Relaxed structures: amorphous Hf41Zr30Ba17Al12 oxynitride with 25% N

A learned potential made each cell by melting and quenching, and DFT then relaxed it at 0 K.

A cell of the glass, with its volume free (Al5Ba7Hf16N15O46Zr11), relaxed in r2SCAN+rVV10:
100
Lattice="11.2015 0 0 0 11.2015 0 0 0 11.2015" pbc="T T T"
Zr 7.929 0.237 0.036
Hf 8.61 5.779 0.006
O 1.998 3.937 0.179
O 1.439 11.105 0.442
O 0.306 5.916 0.494
Zr 9.984 9.155 0.491
O 9.501 4.059 0.595
O 6.779 1.805 0.723
N 3.53 6.286 0.654
Ba 3.244 1.821 0.93
O 6.603 5.645 0.989
Al 0.106 0.916 1.059
O 7.824 9.712 1.18
Al 4.89 5.137 1.254
O 9.775 0.147 1.498
Ba 3.095 9.047 1.491
Zr 1.869 5.602 1.793
O 8.807 6.389 1.947
O 5.155 10.693 1.931
O 0.549 2.003 2.329
O 5.721 7.727 2.299
O 10.372 8.744 2.466
Al 7.086 6.48 2.61
O 4.016 4.431 2.665
Hf 6.482 9.559 2.81
Ba 9.592 3.716 3.196
N 1.618 7.158 3.199
Al 9.53 7.404 3.232
O 0.803 10.697 3.2
Ba 5.89 1.637 3.308
O 3.002 1.811 3.541
N 1.293 4.396 3.537
Hf 9.771 10.593 3.474
O 7.874 7.956 3.579
N 6.765 5.177 3.861
O 3.266 9.302 4.006
N 7.832 10.854 4.056
Hf 1.024 1.254 4.16
Zr 1.448 9.019 4.194
Zr 3.041 3.613 4.334
N 10.057 6.211 4.463
N 10.223 1.103 4.624
Hf 0.853 5.963 4.748
Ba 4.62 7.061 4.666
O 5.867 9.266 4.785
O 7.614 2.396 5.14
N 9.939 9.184 5.134
O 4.87 3.028 5.351
Hf 7.736 9.05 5.417
Hf 6.73 4.178 5.514
Zr 8.686 0.872 5.911
O 1.233 7.831 5.912
O 1.363 10.802 5.881
N 1.748 2.53 6.052
O 2.485 5.38 6.093
O 7.439 7.27 6.339
Hf 9.38 6.455 6.364
O 11.056 5.251 6.702
Hf 11.089 9.398 6.796
O 5.382 4.877 6.925
N 8.158 4.882 6.945
Al 1.997 0.892 6.958
O 7.645 10.282 7.023
O 4.207 7.854 7.109
O 3.716 0.978 7.291
O 9.282 2.132 7.414
Hf 4.43 2.852 7.366
Hf 1.319 4.073 7.441
Zr 2.489 7.14 7.458
O 9.968 10.84 7.572
Ba 5.137 10.141 7.716
N 9.992 7.929 7.857
Hf 6.524 6.108 8.094
O 1.331 8.685 8.346
O 1.171 0.517 8.53
Hf 9.011 3.897 8.455
O 5.839 2.386 8.636
O 3.051 3.626 8.557
O 11.138 3.251 8.729
O 6.983 7.958 8.783
Hf 8.522 9.323 8.784
Zr 10.289 1.143 9.004
N 1.636 5.892 8.965
O 4.785 6.153 9.218
Hf 11.128 7.167 9.528
N 7.431 4.851 9.608
O 10.039 5.358 9.57
O 8.484 2.155 9.808
Zr 1.675 10.165 9.837
O 6.985 10.462 9.812
O 3.538 9.833 10.027
Hf 3.297 5.173 10.095
N 9.654 10.611 10.143
Zr 6.582 3.097 10.333
N 9.192 7.735 10.537
O 11.083 1.907 10.84
Zr 0.062 3.995 10.767
Ba 5.661 8.203 10.838
O 0.626 8.624 10.846
O 4.796 3.856 11.137

A cell of the glass, with its volume free (Al5Ba6Hf15N15O45Zr12), relaxed in r2SCAN+rVV10:
98
Lattice="10.993 0 0 0 10.993 0 0 0 10.993" pbc="T T T"
Hf 2.873 10.167 0.052
O 3.149 3.866 0.245
N 6.611 7.673 0.225
Hf 1.857 2.438 0.331
Hf 5.747 5.854 0.544
O 9.945 9.386 0.604
Ba 9.426 4.471 1.079
O 4.757 9.595 1.094
O 8.748 2.014 1.264
Zr 9.148 0.082 1.47
N 2.923 0.789 1.483
Ba 1.62 6.027 1.49
Zr 8.401 7.932 1.493
O 2.052 8.833 1.557
O 5.995 1.637 1.696
O 4.174 6.096 1.789
O 6.556 4.353 1.965
Zr 4.801 0.223 2.219
O 1.455 3.029 2.184
O 7.788 9.708 2.253
O 0.064 0.172 2.407
Ba 4.114 3.664 2.644
O 10.262 7.933 2.815
Hf 7.489 2.288 2.966
N 7.869 6.657 2.994
Zr 0.776 9.31 3.004
Ba 4.142 8.026 3.347
Hf 1.661 1.388 3.381
O 8.83 3.701 3.473
N 8.507 0.721 3.812
Zr 7.056 5.026 4.004
O 0.001 5.394 4.072
O 2.262 10.413 4.072
N 5.529 10.434 4.059
O 1.684 7.811 4.347
Zr 7.511 9.995 4.286
Hf 9.507 6.83 4.408
N 6.214 2.805 4.525
N 3.266 1.982 4.623
N 0.321 2.276 4.665
Al 9.991 1.01 4.978
Al 10.018 3.817 4.977
O 5.324 5.42 5.012
O 8.299 8.305 5.285
N 10.765 10.279 5.3
Hf 3.972 0.143 5.436
O 2.744 4.543 5.369
N 8.575 5.242 5.445
Zr 1.312 5.939 5.688
Hf 4.695 3.574 5.828
O 3.737 9.099 5.803
O 10.698 7.491 6.004
N 9.068 2.327 6.096
Hf 1.745 9.118 6.058
Hf 7.059 1.639 6.216
Hf 1.644 2.831 6.221
O 7.842 10.465 6.408
N 0.213 4.419 6.543
Ba 5.794 7.923 6.596
Hf 9.705 9.2 6.615
N 5.263 0.785 6.844
N 2.433 0.133 7.039
O 6.413 3.504 7.063
O 2.332 7.271 7.062
O 3.425 2.859 7.279
Zr 8.19 4.636 7.342
Al 9.504 1.875 7.83
O 6.998 6.178 7.843
O 0.523 9.147 7.836
O 0.42 2.163 7.889
O 9.823 0.104 8.208
O 7.664 1.367 8.222
Zr 0.956 0.183 8.412
Hf 4.036 1.138 8.43
O 9.57 5.855 8.566
O 9.215 3.361 8.739
Zr 0.124 4.444 8.695
N 2.19 4.868 8.743
O 9.012 8.668 8.676
Hf 7.823 10.447 8.788
O 6.455 8.896 8.918
Hf 2.754 6.808 8.991
O 4.668 2.729 9.463
Al 3.685 4.168 9.545
Zr 7.844 6.939 9.472
O 2.293 1.077 9.77
O 4.518 5.743 9.829
O 4.632 10.727 9.841
Zr 10.704 8.466 9.931
O 3.697 8.364 10.012
O 1.113 7.05 10.092
O 1.053 9.983 10.178
Ba 6.978 2.543 10.341
O 7.332 5.163 10.42
Al 5.371 9.005 10.391
O 0.342 3.515 10.584
O 7.975 10.921 10.653
O 9.429 7.008 10.953

A cell of the glass, with its volume free (Al4Ba7Hf17N16O47Zr12), relaxed in r2SCAN+rVV10:
103
Lattice="11.3711 0 0 0 11.3711 0 0 0 11.3711" pbc="T T T"
N 1.339 7.005 0.139
O 3.16 0.948 0.483
O 2.964 4.477 0.585
O 0.425 2.128 0.728
Ba 10.17 11.26 0.742
Hf 8.846 8.122 0.794
N 3.217 9.183 0.812
O 6.829 4.363 0.909
O 7.924 9.777 1.017
O 9.11 2.347 1.208
Al 6.996 6.093 1.203
Zr 1.194 5.293 1.437
Al 3.008 10.918 1.535
O 10.556 8.912 1.584
Zr 1.164 8.437 1.657
N 10.771 4.352 1.812
O 5.887 1.858 1.956
O 1.359 10.555 2.146
O 5.663 6.871 2.153
N 8.412 6.778 2.347
Zr 7.503 3.003 2.364
Zr 4.396 8.636 2.532
Ba 4.504 4.496 2.622
N 0.258 6.729 2.716
Hf 10.75 2.427 2.873
N 4.26 10.696 2.928
O 2.664 7.858 3.217
O 6.954 4.675 3.442
Zr 9.896 5.5 3.358
O 10.102 0.59 3.536
O 2.137 4.719 3.508
Hf 5.12 1.011 3.803
O 3.622 2.27 3.853
N 9.293 3.278 3.97
Hf 6.801 6.781 4.042
Ba 9.697 9.287 4.076
O 0.795 2.361 4.311
O 5.331 8.274 4.322
N 6.845 2.173 4.388
Zr 1.356 6.541 4.437
Al 2.296 3.207 4.496
Ba 1.539 10.963 4.687
Zr 8.594 1.284 4.905
O 11.163 5.424 5.036
O 8.509 5.791 4.996
O 7.763 10.837 5.004
O 7.774 8.038 5.322
N 5.55 5.743 5.377
O 0.491 8.174 5.362
Zr 7.283 4.082 5.474
O 5.006 0.55 5.881
Hf 4.435 7.815 6.087
O 2.688 3.53 6.206
O 2.649 6.485 6.19
O 2.822 9.136 6.393
Hf 7.302 9.659 6.638
N 8.389 2.256 6.744
Ba 10.946 3.499 6.651
O 9.449 9.204 6.735
Hf 8.896 6.919 6.785
O 5.754 3.477 6.85
Zr 4.269 4.947 6.91
N 2.261 0.556 7.028
N 5.38 9.247 7.041
Hf 6.288 1.503 7.22
Hf 1.169 7.885 7.249
O 8.422 4.958 7.301
Hf 3.921 10.635 7.38
O 10.782 0.748 7.625
O 4.786 6.699 7.836
Hf 3.003 2.255 7.9
N 10.721 6.904 7.896
N 7.332 11.251 7.912
O 0.32 9.428 8.245
N 7.817 7.904 8.271
Hf 8.992 1.032 8.455
O 4.611 1.136 8.467
Hf 1.016 11.304 8.583
Hf 9.678 9.045 8.713
N 3.6 4.099 8.768
O 1.846 6.948 8.989
O 2.863 10.041 9.02
Zr 8.05 4.102 9.074
O 7.125 2.246 9.218
O 1.752 1.896 9.411
Hf 6.154 7.15 9.378
O 6.477 5.107 9.499
O 9.683 2.579 9.624
O 9.266 10.742 9.7
Hf 11.168 6.437 9.887
O 5.228 8.882 9.958
Zr 2.774 5.346 10.11
O 9.519 5.114 10.266
Zr 3.275 8.458 10.317
O 4.245 6.624 10.514
O 10.018 7.971 10.455
O 0.669 4.622 10.556
Ba 6.492 10.871 10.589
O 0.8 11.203 10.581
Ba 5.087 2.855 10.82
Al 1.629 1.291 11.104
O 7.265 7.131 11.177
Hf 10.42 3.485 11.282

A cell of the glass, with its volume free (Al5Ba6Hf16N15O45Zr11), relaxed in r2SCAN+rVV10:
98
Lattice="11.0835 0 0 0 11.0835 0 0 0 11.0835" pbc="T T T"
O 5.463 6.488 0.127
Hf 9.774 6.845 0.134
N 10.414 2.799 0.202
Hf 1.658 6.714 0.203
Hf 1.131 3.624 0.601
Zr 1.793 9.932 0.688
O 0.17 8.294 0.798
O 6.005 8.92 0.84
Ba 9.385 10.976 0.812
N 2.841 8.161 1.088
O 5.217 0.779 1.242
Zr 4.654 4.849 1.171
O 0.096 5.595 1.159
Hf 3.524 1.842 1.335
O 7.89 2.185 1.306
O 2.654 5.163 1.305
Zr 6.944 7.147 1.553
Al 9.502 2.703 1.816
O 8.966 6.87 2.026
O 2.695 0.13 2.101
O 0.396 10.495 2.112
N 1.686 2.635 2.384
O 6.153 5.36 2.477
O 4.317 3.323 2.602
O 9.281 4.162 2.682
O 10.086 1.467 2.947
O 8.791 9.483 3.006
Zr 10.741 8.912 3.146
Ba 4.876 9.967 3.088
Hf 10.252 5.66 3.405
N 6.373 7.7 3.386
Hf 0.982 0.896 3.455
O 0.697 7.251 3.499
Hf 2.669 4.013 3.634
Ba 7.109 3.237 3.967
Al 5.513 6.208 4.018
Al 7.914 8.359 4.079
O 5.766 1.031 4.195
O 0.954 4.942 4.275
N 3.692 5.84 4.26
O 9.293 7.3 4.569
N 0.233 10.084 4.67
N 2.558 0.63 5.045
Hf 1.953 6.691 4.994
Ba 9.008 0.205 5.149
O 9.523 4.802 5.248
O 7.333 9.376 5.327
O 0.346 2.086 5.359
N 3.268 3.218 5.416
O 6.13 5.241 5.363
Zr 4.526 1.31 5.618
O 2.724 8.413 5.667
Zr 1.684 10.244 6.11
Al 1.925 2.272 6.303
Hf 4.448 4.617 6.294
O 8.39 2.316 6.502
Zr 10.179 3.255 6.549
Hf 9.453 6.428 6.504
O 5.668 2.766 6.607
O 0.259 6.991 6.683
O 2.675 5.996 6.906
O 5.315 7.543 6.884
N 5.374 10.957 6.923
Hf 6.621 9.256 7.161
O 1.152 3.667 7.26
O 8.212 7.664 7.469
O 0.412 11.048 7.498
Hf 3.526 7.773 7.579
O 7.945 10.744 7.736
Hf 6.891 1.461 7.775
N 2.774 1.455 7.92
O 2.731 9.564 7.916
N 9.913 4.933 7.963
Zr 0.913 5.473 8.2
O 4.445 4.544 8.301
O 10.38 2.258 8.496
Ba 10.156 9.256 8.589
Hf 4.173 10.888 8.647
Ba 6.644 5.917 8.874
Zr 0.956 1.232 9.097
N 5.575 9.05 9.143
N 5.29 1.433 9.213
O 7.605 2.715 9.328
Hf 3.846 2.876 9.285
O 3.063 7.193 9.555
Zr 9.343 3.593 9.712
O 0.136 6.92 9.711
O 1.575 4.806 9.988
O 0.524 10.742 10.296
Al 6.889 9.405 10.423
O 3.443 10.214 10.518
O 7.369 11.052 10.489
O 8.616 5.359 10.55
N 2.32 2.176 10.666
O 8.279 8.262 10.723
Hf 4.32 8.331 10.775
Zr 6.42 1.722 11.066
N 4.89 3.292 11.082

A cell of the glass, with its volume free (Al5Ba7Hf15N15O46Zr12), relaxed in r2SCAN+rVV10:
100
Lattice="11.2969 0 0 0 11.2969 0 0 0 11.2969" pbc="T T T"
Zr 2.892 1.969 0.091
O 2.181 9.566 0.63
O 10.961 8.365 0.658
Hf 11.108 0.146 0.809
N 6.395 2.916 0.817
N 8.979 3.863 0.856
Al 5.14 4.237 0.893
N 7.675 8.433 0.924
Hf 8.406 1.849 1.124
Zr 3.38 7.842 1.054
O 9.166 11.131 1.189
O 1.802 3.548 1.333
Hf 10.941 4.037 1.396
O 6.789 0.28 1.459
N 3.738 0.92 1.613
O 10.518 1.951 1.629
N 2.266 6.177 1.674
O 10.258 5.93 1.882
O 5.045 7.11 1.952
Zr 5.573 1.639 2.266
Zr 7.846 9.851 2.262
Hf 2.652 10.696 2.44
O 4.509 3.977 2.541
O 0.651 10.822 2.502
Ba 7.974 5.224 2.937
O 3.323 8.872 2.932
Hf 2.395 4.618 3.017
Ba 0.117 7.944 3.032
O 7.945 2.134 3.104
O 0.415 4.261 3.439
O 6.05 9.897 3.545
Zr 5.126 7.954 3.768
O 9.055 9.192 3.758
O 6.913 7.17 4.114
O 2.603 0.171 4.298
Ba 11.204 1.423 4.289
O 3.812 5.802 4.277
N 5.43 1.927 4.427
O 2.879 3.116 4.595
Hf 4.811 3.966 4.679
O 9.882 6.603 4.686
Hf 7.552 2.253 5.043
O 9.091 3.881 4.985
Al 3.782 1.151 5.207
Hf 8.44 7.903 5.248
Al 6.301 10.62 5.178
O 7.858 0.211 5.436
Zr 10.906 4.92 5.367
O 6.643 4.138 5.457
O 4.286 8.039 5.647
N 1.452 5.546 6.013
O 6.864 9.179 5.967
O 4.835 11.166 5.953
O 0.276 3.036 6.253
Hf 3.348 6.396 6.33
O 10.753 11.239 6.337
Ba 1.67 9.893 6.392
O 4.072 4.478 6.527
Zr 2.159 3.403 6.675
Al 9.1 10.738 6.709
N 2.97 1.508 6.904
O 8.429 2.455 6.881
Hf 8.241 4.634 6.878
N 7.62 6.624 6.878
O 9.314 8.917 6.877
N 10.124 5.422 7.395
Zr 6.036 8.121 7.459
O 2.108 7.484 7.611
Zr 4.396 0.366 8.05
O 4.546 6.77 8.071
O 8.63 0.229 8.217
Zr 0.644 6.011 8.215
O 6.092 1.386 8.293
N 4.826 9.664 8.336
Al 7.793 1.859 8.43
Hf 8.933 7.35 8.375
Ba 11.076 1.367 8.584
O 7.439 3.846 8.616
O 1.993 4.424 8.615
Ba 4.859 3.806 8.791
O 2.04 9.761 8.975
Hf 3.489 8.325 9.074
N 7.256 8.318 9.109
N 10.875 7.521 9.306
O 3.771 1.373 9.741
O 8.315 2.007 10.222
N 8.406 6.138 10.193
Ba 7.077 10.671 10.165
Hf 0.684 8.984 10.311
O 10.874 10.606 10.279
O 2.257 7.188 10.434
Hf 7.721 4.168 10.653
N 0.113 4.98 10.847
O 4.716 8.091 10.753
Hf 6.718 7.34 10.868
O 1.067 1.355 11.061
O 3.763 3.943 11.096
Zr 2.071 5.225 11.115
O 6.045 5.37 11.189
Zr 10.111 6.629 11.245

A cell of the glass, with its volume free (Al4Ba7Hf17N16O47Zr12), relaxed in r2SCAN+rVV10:
103
Lattice="11.3615 0 0 0 11.3615 0 0 0 11.3615" pbc="T T T"
N 11.347 2.306 0.188
O 5.918 2.387 0.193
N 2.831 2.015 0.304
O 11.011 5.448 0.507
Hf 4.372 0.934 0.849
O 9.954 8.735 1.02
O 8.682 3.179 1.088
Hf 9.504 6.796 1.075
N 2.331 7.027 1.054
Ba 3.846 4.554 1.232
O 3.328 10.426 1.158
Al 1.387 2.023 1.395
O 4.985 7.59 1.432
Hf 10.53 3.716 1.465
O 6.238 10.206 1.526
O 6.376 4.953 1.56
O 7.575 7.297 1.701
Ba 7.642 1.107 2.149
O 1.283 3.583 2.248
O 1.022 0.612 2.318
Al 2.128 10.635 2.44
O 1.108 9.234 2.487
O 9.281 5.384 2.626
O 9.84 11.181 2.584
Hf 6.341 8.517 2.692
O 4.786 1.204 2.809
O 11.075 7.076 2.869
Hf 1.746 7.307 2.98
Zr 10.365 9.306 2.997
Hf 7.337 5.562 3.261
O 10.486 2.999 3.466
O 2.193 5.474 3.935
N 8.793 8.206 3.859
O 7.145 3.669 3.967
O 5.946 6.861 3.978
O 2.825 10.806 4.005
Zr 10.836 0.867 4.105
O 3.226 8.129 4.136
Hf 0.984 3.842 4.293
Zr 4.83 11.1 4.388
O 8.664 1.368 4.518
N 6.215 9.599 4.457
O 1.331 1.914 4.707
Hf 10.124 6.639 4.705
N 11.245 10.327 4.817
Ba 4.754 3.499 5.009
Zr 8.986 3.502 5.03
O 8.363 5.546 5.137
O 0.825 7.589 5.073
N 10.931 4.785 5.53
Zr 1.969 9.549 5.454
O 5.669 1.14 5.554
Zr 4.773 7.935 5.635
Zr 7.913 8.773 5.653
Hf 2.127 6.254 6.015
O 4.1 10.022 5.964
O 2.142 3.907 6.14
O 4.192 5.923 6.117
Hf 7.561 0.941 6.187
N 10.634 1.432 6.365
O 9.593 7.647 6.411
N 8.576 10.476 6.582
O 6.488 7.803 6.724
Zr 1.277 1.988 6.836
N 8.238 2.813 6.818
N 2.899 8.096 6.842
O 1.591 11.213 6.801
Zr 10.731 10.753 6.853
Al 11.236 4.836 7.449
Ba 7.342 5.44 7.824
N 1.055 6.223 7.815
O 0.214 9.058 7.758
O 6.798 0.362 8.109
O 9.776 5.519 8.2
Ba 3.902 11.11 8.241
Hf 9.674 2.205 8.269
N 0.104 3.205 8.333
Hf 10.303 7.445 8.342
O 2.433 1.863 8.54
O 5.329 2.748 8.455
Ba 3.832 4.759 8.584
Hf 1.883 8.128 8.559
N 9.965 0.221 8.827
Zr 8.299 10.424 8.813
O 8.829 8.519 9.059
Hf 6.38 1.685 9.627
O 8.056 2.869 9.659
O 3.001 7.036 9.898
O 2.452 9.593 9.916
O 0.176 7.694 10.031
Zr 1.371 2.709 10.064
O 5.668 5.254 10.39
N 5.599 8.597 10.444
O 5.138 0.105 10.51
O 2.118 4.495 10.482
O 7.674 11.076 10.635
Hf 1.272 6.258 10.921
N 8.266 5.955 10.96
Ba 11.265 10.445 11.025
Al 6.247 10.162 11.116
Hf 7.383 4.113 11.288
Hf 6.377 6.877 11.346
Zr 3.617 8.52 11.319
